Relaxed point defects in SnO2 (Pbcn)

Each is one defect in a periodic cell, named by the atoms that it adds and removes. Nearby atoms may have rearranged, and its site needn't be the most stable one. Unless it was free, the lattice is the bulk crystal's, which may come from another functional.

One interstitial Mn atom (MnO64Sn32, charge +3, atomic moments summing to 3.9 μB), loosely relaxed in r2SCAN:
97
Lattice="9.4636 -5.7442 0 9.4636 5.7442 0 0 -5.7442 10.476" pbc="T T T"
O 6.003 -3.462 0.437
O 10.718 -3.442 0.448
O 1.112 -0.593 0.424
O 5.838 -0.567 0.381
O 10.538 -0.583 0.4
O 15.3 -0.579 0.407
O 5.971 2.315 0.449
O 10.735 2.282 0.404
Sn 9.484 -4.783 1.322
Sn 2.367 -1.915 1.307
Sn 7.099 -1.871 1.286
Sn 11.831 -1.857 1.307
Sn 16.563 -1.871 1.328
Sn 4.712 0.961 1.293
Sn 9.466 0.971 1.296
Sn 14.193 0.97 1.318
O 8.225 -3.429 2.167
O 12.942 -3.442 2.167
O 3.623 -0.595 2.191
O 8.363 -0.581 2.208
O 13.125 -0.584 2.216
O 17.824 -0.568 2.234
O 8.193 2.283 2.178
O 12.925 2.282 2.212
O 1.287 -2.233 3.043
O 6.008 -2.242 3.023
O 10.771 -2.226 3.031
O 5.797 0.605 3.013
O 10.542 0.628 3.023
O 5.836 -5.111 3.063
O 10.53 -5.1 3.07
O 15.508 -2.24 3.059
Sn 7.14 -3.77 3.827
Sn 9.45 -6.706 3.921
Sn 11.893 -3.8 3.861
Sn 4.692 -0.957 3.902
Sn 14.224 -0.951 3.914
Sn 9.471 -0.949 3.917
Sn 7.115 1.872 3.874
Sn 11.808 1.932 3.902
O 13.069 -5.153 4.821
O 8.16 -2.263 4.843
O 12.989 -2.253 4.838
O 17.663 -2.299 4.825
O 8.366 0.584 4.845
O 13.084 0.582 4.798
O 8.393 -5.08 4.876
O 3.506 -2.325 4.87
O 10.776 -3.405 5.549
O 10.575 -6.383 5.628
O 15.454 -3.577 5.601
O 5.769 -0.669 5.639
O 10.578 -0.62 5.635
O 6.065 -3.69 5.738
O 1.317 -3.517 5.671
O 5.899 -6.361 5.752
Mn 7.097 -5.08 6.546
Sn 9.774 -4.761 6.523
Sn 14.16 -4.831 6.543
Sn 16.561 -2.171 6.546
Sn 11.842 -1.926 6.532
Sn 7.097 -1.843 6.546
Sn 9.501 0.913 6.548
Sn 11.819 -7.669 6.561
Sn 4.422 -4.759 6.57
O 8.299 -6.362 7.339
O 8.13 -3.691 7.353
O 12.88 -3.517 7.421
O 13.084 -6.364 7.457
O 17.669 -3.577 7.489
O 3.421 -3.404 7.543
O 8.429 -0.67 7.45
O 13.087 -0.639 7.463
O 15.294 -5.16 8.247
O 5.802 -5.078 8.217
O 6.036 -2.262 8.249
O 10.691 -2.325 8.223
O 5.997 -8.043 8.267
O 10.672 -7.998 8.255
O 1.127 -5.153 8.272
O 10.576 -5.161 8.295
Sn 4.747 -6.705 9.17
Sn 9.437 -6.694 9.178
Sn 14.19 -6.692 9.176
Sn 16.544 -3.872 9.218
Sn 2.305 -3.8 9.233
Sn 11.853 -3.811 9.191
Sn 9.504 -0.956 9.189
Sn 7.056 -3.769 9.266
O 8.153 -7.985 10.031
O 3.665 -5.102 10.023
O 8.358 -5.112 10.029
O 12.912 -2.233 10.049
O 12.892 -7.971 10.061
O 13.116 -5.116 10.069
O 17.862 -5.139 10.079
O 8.19 -2.242 10.068

One interstitial Mn atom (MnO64Sn32, charge +1, atomic moments summing to 1.9 μB), loosely relaxed in r2SCAN:
97
Lattice="9.4636 -5.7442 0 9.4636 5.7442 0 0 -5.7442 10.476" pbc="T T T"
O 5.997 -3.458 0.432
O 10.728 -3.459 0.446
O 1.12 -0.582 0.435
O 5.848 -0.557 0.359
O 10.537 -0.595 0.407
O 15.306 -0.577 0.407
O 5.981 2.317 0.444
O 10.737 2.282 0.407
Sn 9.478 -4.779 1.331
Sn 2.367 -1.919 1.307
Sn 7.097 -1.868 1.279
Sn 11.831 -1.869 1.307
Sn 16.564 -1.868 1.335
Sn 4.718 0.966 1.284
Sn 9.467 0.967 1.296
Sn 14.193 0.967 1.318
O 12.932 -3.458 2.171
O 8.215 -3.427 2.172
O 3.614 -0.582 2.181
O 8.356 -0.578 2.208
O 13.125 -0.595 2.208
O 8.199 2.285 2.182
O 12.924 2.282 2.209
O 8.348 -6.302 2.256
O 1.285 -2.23 3.041
O 5.988 -2.233 3.008
O 10.765 -2.234 3.03
O 5.798 0.601 3.005
O 10.543 0.623 3.019
O 5.831 -5.115 3.055
O 10.478 -5.082 3.115
O 15.499 -2.255 3.054
Sn 7.11 -3.754 3.828
Sn 9.442 -6.719 3.935
Sn 11.88 -3.8 3.876
Sn 9.47 -0.951 3.916
Sn 14.222 -0.96 3.913
Sn 4.685 -0.947 3.901
Sn 7.113 1.867 3.875
Sn 11.802 1.932 3.899
O 13.063 -5.154 4.821
O 8.161 -2.257 4.83
O 12.98 -2.26 4.839
O 17.661 -2.306 4.823
O 8.367 0.583 4.842
O 13.068 0.574 4.774
O 3.499 -2.32 4.858
O 8.272 -5.082 4.986
O 10.559 -6.375 5.632
O 15.455 -3.578 5.601
O 10.767 -3.417 5.57
O 5.769 -0.666 5.635
O 10.579 -0.618 5.636
O 5.891 -6.38 5.734
O 6.062 -3.671 5.728
O 1.304 -3.507 5.664
Mn 7.098 -5.067 6.547
Sn 4.446 -4.762 6.53
Sn 14.163 -4.83 6.544
Sn 16.56 -2.157 6.545
Sn 11.84 -1.925 6.538
Sn 7.098 -1.849 6.547
Sn 9.498 0.914 6.548
Sn 11.821 -7.668 6.556
Sn 9.749 -4.764 6.562
O 8.304 -6.381 7.357
O 8.135 -3.67 7.364
O 12.894 -3.507 7.428
O 13.082 -6.361 7.455
O 17.668 -3.577 7.489
O 3.43 -3.415 7.523
O 8.428 -0.665 7.456
O 13.101 -0.63 7.459
O 5.924 -5.08 8.106
O 15.293 -5.16 8.25
O 10.698 -2.319 8.235
O 5.999 -8.049 8.269
O 10.679 -8.005 8.254
O 1.133 -5.154 8.271
O 10.592 -5.169 8.318
O 6.034 -2.257 8.263
Sn 4.754 -6.718 9.156
Sn 9.439 -6.703 9.18
Sn 14.191 -6.694 9.176
Sn 16.547 -3.877 9.216
Sn 2.318 -3.8 9.217
Sn 11.859 -3.811 9.193
Sn 9.512 -0.948 9.192
Sn 7.087 -3.752 9.264
O 8.162 -7.999 10.038
O 3.719 -5.082 9.977
O 8.365 -5.115 10.036
O 12.897 -7.978 10.062
O 13.117 -5.121 10.072
O 17.862 -5.142 10.087
O 8.209 -2.233 10.085
O 12.914 -2.229 10.051

One interstitial Mn atom (MnO64Sn32, charge -1, atomic moments summing to 3.8 μB), loosely relaxed in r2SCAN:
97
Lattice="9.4636 -5.7442 0 9.4636 5.7442 0 0 -5.7442 10.476" pbc="T T T"
O 6.012 -3.472 0.431
O 1.108 -0.593 0.423
O 5.798 -0.609 0.434
O 10.555 -0.595 0.4
O 15.309 -0.587 0.407
O 10.753 2.281 0.408
O 10.712 -3.45 0.454
O 5.989 2.305 0.456
Sn 9.469 -4.79 1.316
Sn 2.385 -1.903 1.298
Sn 7.108 -1.873 1.286
Sn 11.835 -1.879 1.311
Sn 16.562 -1.888 1.331
Sn 4.72 0.956 1.303
Sn 9.484 0.968 1.295
Sn 14.206 0.966 1.323
O 12.929 -3.466 2.186
O 8.223 -3.437 2.163
O 3.612 -0.587 2.224
O 8.382 -0.582 2.202
O 13.138 -0.61 2.195
O 17.818 -0.576 2.227
O 8.212 2.275 2.18
O 12.931 2.288 2.204
O 15.496 -2.285 3.03
O 1.276 -2.218 3.024
O 6.014 -2.228 2.99
O 10.775 -2.24 3.031
O 5.812 0.596 3.018
O 10.563 0.629 3.009
O 5.835 -5.114 3.053
O 10.516 -5.101 3.064
Sn 7.142 -3.753 3.845
Sn 9.436 -6.692 3.93
Sn 11.867 -3.826 3.896
Sn 4.719 -0.971 3.926
Sn 14.22 -0.984 3.91
Sn 9.504 -0.94 3.91
Sn 7.127 1.865 3.879
Sn 11.794 1.962 3.891
O 12.995 0.547 4.72
O 13.083 -5.162 4.827
O 12.958 -2.288 4.827
O 17.723 -2.346 4.809
O 8.259 -2.243 4.808
O 8.399 0.587 4.828
O 8.333 -5.109 4.882
O 3.473 -2.303 4.874
O 6.071 -3.38 5.54
O 5.908 -6.589 5.584
O 10.559 -6.345 5.624
O 15.509 -3.609 5.617
O 10.771 -3.464 5.61
O 5.811 -0.618 5.637
O 10.59 -0.623 5.648
O 1.307 -3.503 5.671
Sn 7.147 -7.885 6.529
Sn 9.603 -4.767 6.549
Sn 14.185 -4.822 6.545
Sn 4.334 -4.69 6.488
Sn 7.121 -1.874 6.516
Sn 11.848 -1.943 6.541
Sn 9.503 0.913 6.545
Sn 11.782 -7.628 6.571
Mn 6.752 -5.077 6.575
O 8.36 -6.384 7.375
O 8.133 -3.582 7.401
O 12.923 -3.501 7.439
O 8.415 -0.647 7.448
O 13.089 -6.352 7.457
O 17.691 -3.569 7.49
O 13.065 -0.625 7.473
O 3.362 -3.372 7.551
O 10.713 -2.306 8.248
O 6.011 -8.047 8.254
O 10.674 -7.993 8.283
O 15.296 -5.156 8.262
O 1.12 -5.144 8.279
O 10.579 -5.146 8.283
O 6.029 -2.258 8.257
O 5.926 -5.16 8.437
Sn 4.76 -6.694 9.161
Sn 9.43 -6.678 9.168
Sn 14.201 -6.704 9.171
Sn 16.545 -3.857 9.202
Sn 2.307 -3.804 9.238
Sn 11.858 -3.821 9.18
Sn 9.5 -0.951 9.177
Sn 7.102 -3.758 9.258
O 8.165 -7.987 10.042
O 12.928 -2.24 10.048
O 12.906 -7.985 10.074
O 3.637 -5.115 10.054
O 8.388 -5.104 10.065
O 13.123 -5.126 10.073
O 17.857 -5.134 10.07
O 8.211 -2.231 10.09

One interstitial Mn atom (MnO64Sn32, charge +5, atomic moments summing to 3.8 μB), loosely relaxed in r2SCAN:
97
Lattice="9.4636 -5.7442 0 9.4636 5.7442 0 0 -5.7442 10.476" pbc="T T T"
O 10.701 2.309 0.339
O 5.977 -3.456 0.44
O 10.727 -3.457 0.415
O 1.114 -0.555 0.44
O 10.56 -0.593 0.428
O 15.281 -0.588 0.402
O 6.019 2.286 0.42
O 5.837 -0.592 0.46
Sn 9.45 -4.746 1.341
Sn 2.37 -1.923 1.266
Sn 7.083 -1.921 1.349
Sn 11.827 -1.886 1.322
Sn 16.555 -1.879 1.295
Sn 4.725 0.99 1.311
Sn 9.469 0.995 1.274
Sn 14.189 0.955 1.308
O 12.894 -3.462 2.201
O 3.616 -0.596 2.159
O 8.339 -0.554 2.178
O 13.102 -0.592 2.216
O 17.824 -0.589 2.19
O 8.193 2.292 2.203
O 12.938 2.287 2.179
O 8.215 -3.434 2.279
O 5.798 -5.107 3.05
O 1.281 -2.289 2.996
O 15.472 -2.257 3.023
O 5.78 0.639 3.03
O 10.566 0.633 3.009
O 10.521 -5.126 3.056
O 6.094 -2.21 3.14
O 10.727 -2.246 3.065
Sn 9.447 -0.883 3.82
Sn 9.445 -6.752 3.873
Sn 7.106 -3.868 3.941
Sn 11.794 -3.832 3.909
Sn 4.662 -0.937 3.862
Sn 14.215 -0.938 3.908
Sn 7.08 1.899 3.927
Sn 11.879 1.906 3.898
O 8.361 -5.185 4.832
O 13.02 -5.132 4.834
O 3.494 -2.295 4.818
O 12.942 -2.308 4.78
O 17.645 -2.296 4.834
O 8.408 0.599 4.846
O 13.042 0.53 4.889
O 8.289 -2.202 5.03
O 5.784 -0.511 5.537
O 10.573 -6.466 5.595
O 1.326 -3.544 5.635
O 15.436 -3.49 5.635
O 5.778 -6.385 5.675
O 6.021 -3.501 5.652
O 10.612 -3.484 5.761
O 10.482 -0.855 5.75
Sn 11.868 -7.711 6.544
Sn 9.458 -5.082 6.548
Sn 14.164 -4.788 6.53
Mn 9.455 -2.238 6.547
Sn 12.168 -1.851 6.54
Sn 9.459 1.04 6.548
Sn 7.047 -7.709 6.551
Sn 4.751 -4.788 6.567
Sn 6.745 -1.847 6.557
O 8.303 -3.485 7.333
O 8.433 -0.854 7.345
O 13.142 -6.39 7.418
O 12.893 -3.503 7.443
O 8.344 -6.467 7.5
O 3.478 -3.492 7.461
O 17.59 -3.543 7.458
O 3.671 -6.259 7.555
O 10.623 -2.204 8.064
O 15.34 -5.213 8.206
O 1.044 -5.147 8.25
O 5.958 -8.04 8.277
O 10.735 -8.044 8.264
O 10.554 -5.187 8.265
O 5.895 -5.133 8.263
O 5.974 -2.308 8.316
Sn 9.468 -6.755 9.224
Sn 4.791 -6.684 9.233
Sn 14.167 -6.679 9.187
Sn 2.373 -3.851 9.172
Sn 11.809 -3.869 9.154
Sn 7.123 -3.832 9.186
Sn 16.501 -3.835 9.197
Sn 9.468 -0.883 9.276
O 8.394 -5.128 10.038
O 13.115 -5.109 10.045
O 8.189 -2.246 10.03
O 12.822 -2.212 9.953
O 8.168 -8.031 10.099
O 12.914 -8.008 10.073
O 3.672 -5.11 10.069
O 17.813 -5.11 10.085

One interstitial Mn atom (MnO64Sn32, charge +4, atomic moments summing to 2.9 μB), loosely relaxed in r2SCAN:
97
Lattice="9.4636 -5.7442 0 9.4636 5.7442 0 0 -5.7442 10.476" pbc="T T T"
O 5.851 -0.556 0.345
O 5.999 -3.455 0.433
O 1.123 -0.58 0.441
O 10.538 -0.584 0.409
O 15.306 -0.576 0.405
O 5.981 2.319 0.437
O 10.734 2.283 0.405
O 10.724 -3.454 0.455
Sn 9.479 -4.781 1.34
Sn 2.367 -1.921 1.308
Sn 7.096 -1.864 1.278
Sn 11.831 -1.861 1.307
Sn 16.565 -1.864 1.335
Sn 4.717 0.964 1.275
Sn 9.466 0.973 1.301
Sn 14.193 0.973 1.313
O 12.936 -3.453 2.161
O 8.215 -3.425 2.178
O 3.611 -0.58 2.174
O 8.356 -0.578 2.21
O 13.124 -0.585 2.206
O 8.196 2.289 2.182
O 12.925 2.282 2.212
O 8.346 -6.301 2.272
O 1.295 -2.231 3.047
O 5.987 -2.229 3.01
O 10.772 -2.227 3.032
O 5.789 0.602 3
O 10.538 0.627 3.025
O 5.83 -5.112 3.067
O 10.459 -5.075 3.139
O 15.507 -2.247 3.06
Sn 7.104 -3.744 3.818
Sn 9.449 -6.738 3.932
Sn 11.893 -3.797 3.861
Sn 9.47 -0.952 3.917
Sn 14.215 -0.96 3.894
Sn 4.673 -0.947 3.893
Sn 7.112 1.856 3.866
Sn 11.803 1.929 3.898
O 13.049 -5.16 4.825
O 8.146 -2.267 4.845
O 12.997 -2.254 4.842
O 17.658 -2.308 4.829
O 13.081 0.57 4.78
O 3.51 -2.334 4.874
O 8.362 0.576 4.85
O 8.261 -5.071 5.026
O 10.769 -3.387 5.543
O 10.534 -6.378 5.644
O 15.445 -3.588 5.591
O 5.755 -0.673 5.632
O 10.585 -0.618 5.632
O 1.321 -3.515 5.671
O 5.938 -6.35 5.763
O 6.073 -3.721 5.752
Mn 7.1 -5.102 6.546
Sn 14.152 -4.836 6.545
Sn 4.391 -4.733 6.54
Sn 16.561 -2.208 6.546
Sn 11.849 -1.918 6.536
Sn 7.097 -1.814 6.546
Sn 9.508 0.909 6.547
Sn 11.813 -7.661 6.557
Sn 9.808 -4.732 6.552
O 8.258 -6.35 7.328
O 8.124 -3.721 7.339
O 12.875 -3.515 7.421
O 13.128 -0.635 7.447
O 13.076 -6.362 7.459
O 17.677 -3.588 7.499
O 3.427 -3.388 7.548
O 8.442 -0.673 7.458
O 5.937 -5.07 8.064
O 15.297 -5.167 8.242
O 6.05 -2.267 8.247
O 10.688 -2.333 8.219
O 6.002 -8.052 8.264
O 10.664 -7.999 8.25
O 1.146 -5.16 8.268
O 10.578 -5.173 8.313
Sn 4.748 -6.738 9.161
Sn 9.446 -6.704 9.198
Sn 14.191 -6.695 9.176
Sn 16.548 -3.889 9.226
Sn 2.305 -3.798 9.232
Sn 11.857 -3.814 9.196
Sn 9.523 -0.947 9.199
Sn 7.093 -3.744 9.274
O 8.155 -7.991 10.031
O 3.738 -5.075 9.953
O 8.365 -5.113 10.025
O 12.903 -2.231 10.046
O 12.89 -7.972 10.06
O 13.12 -5.118 10.068
O 17.87 -5.143 10.092
O 8.211 -2.23 10.082
